Relaxed crystal structures

Pb3TiO5 (P4mm), relaxed in HSE06:
{"group": "P4mm", "cell": {"a": 3.898, "c": 10.464}, "sites": [["Pb", "1a", 0, 0, 0.33], ["Pb", "1b", 0.5, 0.5, 0.562], ["Pb", "1a", 0, 0, 0.8199], ["Ti", "1b", 0.5, 0.5, 0.0088], ["O", "2c", 0.5, 0, -0.0538], ["O", "1b", 0.5, 0.5, 0.1638], ["O", "2c", 0.5, 0, 0.4566]]}
